Relaxed point defects in Sb2Te3 (C2/m)

Each is one defect in a periodic cell, named by the atoms that it adds and removes. Nearby atoms may have rearranged, and its site needn't be the most stable one. Unless it was free, the lattice is the bulk crystal's, which may come from another functional.

One interstitial F atom (FSb20Te30, charge +1), loosely relaxed in HSE06:
51
Lattice="-0.9694 0 10.1284 7.7286 -10.6181 0.0092 7.7286 10.6181 0.0092" pbc="T T T"
Te 7.21 8.507 0.818
Te 6.458 -0.128 1.448
Te 6.554 4.054 1.424
Te 6.495 -8.458 1.467
Te 10.209 -6.33 1.538
Te 2.664 0.078 1.505
Te 10.206 2.034 1.537
Te 10.267 6.326 1.509
Te 6.411 -4.292 1.599
Te 10.074 -2.103 1.633
F 5.155 6.857 1.998
Sb 0.177 0.048 2.673
Sb 7.717 1.979 2.867
Sb 7.885 6.082 2.888
Sb 7.796 -6.39 2.954
Sb 7.667 -2.182 3.032
Sb 11.484 4.27 3.127
Sb 3.776 2.161 3.158
Sb 11.347 -4.115 3.275
Sb 11.512 0.076 3.259
Sb 3.811 -2.158 3.374
Te 9.289 4.294 4.831
Te 1.677 2.075 4.945
Te 1.591 -2.143 5.025
Te 5.001 -4.302 5.064
Te 12.772 -2.17 5.119
Te 5.074 -0.043 5.063
Te 9.416 -0.022 5.059
Te 12.748 2.157 5.131
Te 9.064 -4.305 5.246
Te 5.142 4.278 5.159
Sb 10.573 -2.289 6.778
Sb 2.93 4.223 6.827
Sb 2.93 -4.24 6.905
Sb 3.032 -0.011 6.912
Sb 10.702 2.028 6.989
Sb 14.302 0.179 7.078
Sb 6.543 6.179 7.075
Sb 6.781 2.082 7.158
Sb 6.816 -6.265 7.333
Sb 6.84 -2.213 7.294
Te 4.265 -6.348 8.527
Te 4.3 -2.181 8.52
Te 4.328 2.065 8.507
Te 7.946 -8.501 8.625
Te 11.963 0.002 8.554
Te 7.928 4.206 8.6
Te 4.204 6.307 8.551
Te 7.994 -0.031 8.682
Te 7.72 8.605 8.716
Te 7.896 -4.241 9.008

One interstitial F atom (FSb20Te30, atomic moments summing to 0.6 μB), relaxed in HSE06:
51
Lattice="-0.9694 0 10.1284 7.7286 -10.6181 0.0092 7.7286 10.6181 0.0092" pbc="T T T"
Te 7.132 8.568 0.917
Te 6.552 4.085 1.344
Te 6.499 -8.499 1.512
Te 6.471 -0.044 1.483
Te 10.137 -6.37 1.583
Te 6.398 -4.28 1.602
Te 10.025 -2.112 1.625
Te 2.58 0.032 1.594
Te 10.191 2.09 1.595
Te 10.2 6.335 1.598
F 5.014 6.664 1.91
Sb 7.654 6.318 2.701
Sb 0.089 0.016 2.815
Sb 7.705 2.062 2.904
Sb 7.741 -6.375 3.014
Sb 7.64 -2.162 3.044
Sb 11.527 0.079 3.248
Sb 3.787 2.118 3.212
Sb 11.457 4.29 3.218
Sb 11.231 -4.175 3.268
Sb 3.792 -2.164 3.351
Te 9.425 -0.012 5.04
Te 1.678 2.082 4.993
Te 9.369 4.264 5.027
Te 5.037 -4.287 5.106
Te 1.631 -2.165 5.092
Te 12.802 -2.183 5.062
Te 5.08 -0.042 5.073
Te 12.809 2.112 5.09
Te 5.115 4.29 5.092
Te 9.014 -4.279 5.267
Sb 10.65 -2.219 6.794
Sb 2.966 4.263 6.826
Sb 2.932 -4.298 6.911
Sb 3.028 -0.041 6.931
Sb 10.72 2.085 6.908
Sb 6.639 6.264 7.036
Sb 14.38 0.065 7.057
Sb 6.783 2.113 7.092
Sb 6.854 -6.306 7.313
Sb 6.824 -2.225 7.284
Te 4.314 -6.399 8.525
Te 12.016 -0.031 8.507
Te 4.358 2.095 8.479
Te 7.973 4.223 8.548
Te 4.284 6.349 8.515
Te 7.901 8.494 8.535
Te 7.973 -8.559 8.613
Te 4.321 -2.168 8.55
Te 8.022 -0.01 8.593
Te 7.925 -4.257 8.971

One interstitial F atom (FSb20Te30, charge -1), loosely relaxed in HSE06:
51
Lattice="-0.9694 0 10.1284 7.7286 -10.6181 0.0092 7.7286 10.6181 0.0092" pbc="T T T"
F 11.884 -4.249 0.67
Te 6.442 4.228 1.54
Te 6.441 8.53 1.532
Te 6.434 -8.485 1.634
Te 9.905 -6.477 1.623
Te 9.908 -2.014 1.623
Te 2.35 -0.013 1.63
Te 6.431 0.01 1.64
Te 10.076 2.136 1.641
Te 10.028 6.372 1.619
Te 6.409 -4.238 1.672
Sb 11.338 -4.249 2.69
Sb -0.063 -0.006 3.037
Sb 7.589 6.38 3.013
Sb 7.666 2.144 3.056
Sb 7.607 -6.345 3.193
Sb 3.683 -2.161 3.211
Sb 7.608 -2.135 3.192
Sb 11.41 4.273 3.219
Sb 11.495 0.046 3.306
Sb 3.766 2.069 3.299
Te 5.063 -4.247 5.026
Te 9.421 -4.246 4.975
Te 12.818 -2.103 5.015
Te 5.037 -0.022 5.038
Te 12.769 2.146 5.046
Te 5.086 4.229 5.006
Te 1.685 -2.145 5.119
Te 9.41 0.023 5.126
Te 1.676 2.104 5.117
Te 9.413 4.272 5.128
Sb 10.785 -2.179 6.864
Sb 3.021 0.019 6.942
Sb 10.75 2.122 6.947
Sb 3.053 4.313 6.852
Sb 6.925 6.367 6.891
Sb 3.086 -4.237 6.952
Sb 14.513 -0.041 7.041
Sb 6.781 2.156 7.024
Sb 6.983 -6.327 7.246
Sb 6.983 -2.181 7.238
Te 4.559 6.37 8.353
Te 4.47 -6.376 8.501
Te 4.473 -2.115 8.501
Te 12.123 -0.019 8.486
Te 4.396 2.143 8.479
Te 7.962 4.262 8.531
Te 7.962 8.465 8.537
Te 8.01 0.047 8.647
Te 8.007 -8.557 8.659
Te 8.051 -4.252 8.86
